Relaxed crystal structures

Be3BAs4 (I-42m), relaxed in r2SCAN:
{"group": "I-42m", "cell": {"a": 4.874, "c": 10.895}, "sites": [["Be", "2a", 0, 0, 0], ["Be", "4d", 0, 0.5, 0.25], ["B", "2b", 0, 0, 0.5], ["As", "8i", 0.24, 0.24, 0.3866]]}

BeAs (I-4m2), relaxed in r2SCAN:
{"group": "I-4m2", "cell": {"a": 3.241, "c": 6.22}, "sites": [["Be", "2a", 0, 0, 0], ["As", "2c", 0, 0.5, 0.25]]}

ZnGa3As4 (I-42m), relaxed in r2SCAN:
{"group": "I-42m", "cell": {"a": 5.652, "c": 11.315}, "sites": [["Ga", "2a", 0, 0, 0], ["Ga", "4d", 0, 0.5, 0.25], ["Zn", "2b", 0, 0, 0.5], ["As", "8i", 0.2489, 0.2489, 0.3758]]}

Cd3InSe4 (I-42m), relaxed in r2SCAN:
{"group": "I-42m", "cell": {"a": 6.221, "c": 12.428}, "sites": [["Cd", "2a", 0, 0, 0], ["Cd", "4d", 0, 0.5, 0.25], ["In", "2b", 0, 0, 0.5], ["Se", "8i", 0.2556, 0.2556, 0.373]]}

SiB4As3 (I-42m), relaxed in r2SCAN:
{"group": "I-42m", "cell": {"a": 4.753, "c": 9.543}, "sites": [["As", "2a", 0, 0, 0], ["As", "4d", 0, 0.5, 0.25], ["Si", "2b", 0, 0, 0.5], ["B", "8i", 0.2471, 0.2471, 0.3764]]}

Ga4GeAs3 (I-42m), relaxed in r2SCAN:
{"group": "I-42m", "cell": {"a": 5.669, "c": 11.417}, "sites": [["As", "2a", 0, 0, 0], ["As", "4d", 0, 0.5, 0.25], ["Ge", "2b", 0, 0, 0.5], ["Ga", "8i", 0.2482, 0.2482, 0.376]]}

Cu2BeBS4 (I-42m), relaxed in r2SCAN:
{"group": "I-42m", "cell": {"a": 4.793, "c": 10.44}, "sites": [["Be", "2a", 0, 0, 0], ["Cu", "4d", 0, 0.5, 0.25], ["B", "2b", 0, 0, 0.5], ["S", "8i", 0.2336, 0.2336, 0.391]]}

YMo2Al4B (I4/mmm), relaxed in r2SCAN:
{"group": "I4/mmm", "cell": {"a": 7.117, "c": 5.194}, "sites": [["Y", "2a", 0, 0, 0], ["Mo", "4d", 0, 0.5, 0.25], ["Al", "8h", 0.2978, 0.2978, 0], ["B", "2b", 0, 0, 0.5]]}

Cu3BeS4 (I-42m), relaxed in r2SCAN:
{"group": "I-42m", "cell": {"a": 5.078, "c": 10.235}, "sites": [["Cu", "2a", 0, 0, 0], ["Cu", "4d", 0, 0.5, 0.25], ["Be", "2b", 0, 0, 0.5], ["S", "8i", 0.2379, 0.2379, 0.3813]]}
